Relaxed surfaces of Bi3InSe6 (R3m)

Miller indices refer to the conventional cell with roughly a = 4.2 Å, c = 58.6 Å. A slab's termination, or an adsorbate's site, needn't be the most stable one. Unless it was free, the lattice is the bulk crystal's, which may come from another functional.

A (0001) slab (3 Bi, 1 In and 6 Se atoms), relaxed in r2SCAN+rVV10 with the first 4 atoms held:
10
Lattice="4.0948 0 0 -2.0474 3.5462 0 0 0 30.9979" pbc="T T F"
Bi 0 0 12.721
Se 0 2.364 14.294
Se 2.047 1.182 17.183
In 0 0 18.459
Se 0 0 7.251
Bi 0 2.364 8.817
Se 2.047 1.182 10.773
Se 0 2.364 20.216
Bi 2.047 1.182 22.193
Se 0 0 23.754

A (11-20) slab (18 Bi, 6 In and 36 Se atoms), relaxed in r2SCAN+rVV10 with the first 20 atoms held:
60
Lattice="7.0924 0 0 2.3641 19.3583 0 0 0 24.697" pbc="T T F"
Se 2.364 1.529 11.325
Se 4.728 4.349 11.325
Bi 7.092 5.932 11.325
Se 2.364 7.875 11.325
Bi 4.728 9.84 11.325
Se 7.092 11.413 11.325
Se 2.364 14.302 11.325
In 4.728 15.578 11.325
Se 7.092 17.345 11.325
Bi 2.364 19.319 11.325
Se 5.91 1.529 13.372
Se 1.182 4.349 13.372
Bi 3.546 5.932 13.372
Se 5.91 7.875 13.372
Bi 8.274 9.84 13.372
Se 3.546 11.413 13.372
Se 5.91 14.302 13.372
In 8.274 15.578 13.372
Se 3.546 17.345 13.372
Bi 5.91 19.319 13.372
Se 2.642 14.437 6.938
Se 2.313 1.273 7.137
Se 4.604 4.488 7.084
Se 7.173 11.308 7.139
Bi 6.86 5.916 7.174
Se 2.346 7.88 7.188
Bi 4.912 9.887 7.202
Se 6.868 17.003 7.333
Bi 2.517 19.165 7.269
In 4.78 15.508 7.733
Se 5.878 7.88 8.919
Se 5.903 1.378 9.048
Bi 3.378 5.987 9.006
Bi 1.311 9.757 9.027
In 8.313 15.284 9.017
Se 1.005 4.413 9.074
Se 3.65 11.35 9.118
Se 3.349 17.377 9.235
Bi 5.909 19.205 9.171
Se 5.967 14.032 9.52
Se 2.421 14.032 15.177
Se 6.895 17.377 15.462
Bi 2.363 19.205 15.526
Se 2.357 1.378 15.649
Se 4.551 4.413 15.623
Se 7.196 11.35 15.579
Bi 6.924 5.987 15.691
Bi 4.857 9.757 15.67
In 4.767 15.284 15.68
Se 2.332 7.88 15.778
In 8.326 15.508 16.964
Se 3.321 17.003 17.364
Bi 6.063 19.165 17.428
Bi 3.314 5.916 17.523
Se 5.892 7.88 17.509
Bi 1.366 9.887 17.495
Se 5.859 1.273 17.56
Se 1.058 4.488 17.613
Se 3.627 11.308 17.558
Se 6.188 14.437 17.759

A (0001) slab (3 Bi, 1 In and 6 Se atoms), relaxed in r2SCAN+rVV10 with the first 4 atoms held:
10
Lattice="4.0948 0 0 -2.0474 3.5462 0 0 0 30.9292" pbc="T T F"
Bi 0 0 12.246
Se 0 2.364 13.815
Se 2.047 1.182 16.635
Bi 0 0 18.218
Se 0 0 7.248
In 0 2.364 8.514
Se 2.047 1.182 10.283
Se 0 2.364 20.16
Bi 2.047 1.182 22.117
Se 0 0 23.68

A (10-17) slab (12 Bi, 4 In and 24 Se atoms), relaxed in r2SCAN+rVV10 with the first 15 atoms held:
40
Lattice="4.0948 0 0 -2.0474 21.0526 0 0 0 27.5519" pbc="T T F"
Se 2.047 11.768 11.469
Bi 0 14.047 11.78
Se 0 19.012 12.229
Se 2.047 15.954 12.251
Bi 2.047 20.932 12.694
Se 2.047 2.13 13.017
Bi 0 4.402 13.332
Se 2.047 6.313 13.8
Se 0 9.435 13.752
In 2.047 11.072 14.337
Se 0 13.162 14.729
Bi 2.047 15.441 15.041
Se 0 17.348 15.511
Se 2.047 20.406 15.49
Bi 2.047 1.273 15.955
Se -0.006 6.697 7.035
In 2.041 7.632 8.232
Se 0.001 10.227 8.523
Bi 2.048 12.349 8.779
Se 2.048 17.474 9.003
Se 0 14.384 9.066
Bi 0.001 19.197 9.438
Se -0.002 0.665 9.803
Bi 2.047 2.654 10.264
Se -0.001 4.725 10.652
Se 2.048 7.775 10.82
In 0.001 9.481 11.069
Se 0 3.577 16.422
Bi 2.051 5.926 16.741
Se 2.053 10.817 17.013
Se 0.003 7.84 17.118
In 0 12.624 17.354
Se 2.04 14.352 18.018
Bi -0.005 16.991 18.289
Se 2.053 0.951 18.659
Se 2.04 18.705 18.762
Bi 0.002 3.008 19.098
Se 2.051 5.061 19.552
Bi 0.005 7.631 19.907
Se 2.052 9.346 20.359

A (1 0 -1 10) slab (12 Bi, 4 In and 24 Se atoms), relaxed in r2SCAN+rVV10 with the first 20 atoms held:
40
Lattice="4.0948 0 0 0 22.682 0 0 0 24.1436" pbc="T T F"
Se 2.047 1.734 10.257
Se 0 12.841 10.399
In 0 3.438 10.601
Bi 2.047 14.808 10.583
Se 0 17.082 10.58
Bi 2.047 19.376 10.564
Se 2.047 5.563 10.688
Bi 0 7.863 10.669
Se 0 21.334 10.753
Se 2.047 9.818 10.86
Se 0 3.582 13.283
Se 2.047 14.689 13.426
In 2.047 5.287 13.627
Bi 0 16.656 13.61
Se 2.047 18.93 13.606
Bi 0 21.224 13.591
Se 0 7.411 13.715
Bi 2.047 9.711 13.695
Se 2.047 0.5 13.78
Se 0 11.666 13.887
Se 0 0.207 6.682
Se 2.047 10.908 7.402
Bi 0 12.673 7.604
Se 2.047 15.219 7.608
In 2.047 1.33 7.702
Bi 0 17.261 7.791
Se 0 3.822 7.856
Bi 2.047 5.883 7.894
Se 2.047 19.372 7.867
Se 0 7.949 7.957
Se 2.047 5.437 16.336
Se 0 16.673 16.316
In 0 7.266 16.383
Bi 2.047 18.788 16.392
Bi 2.047 0.7 16.567
Se 0 20.825 16.566
Bi 0 11.729 16.687
Se 0 2.465 16.752
Se 2.047 9.086 16.787
Se 2.047 13.497 16.888
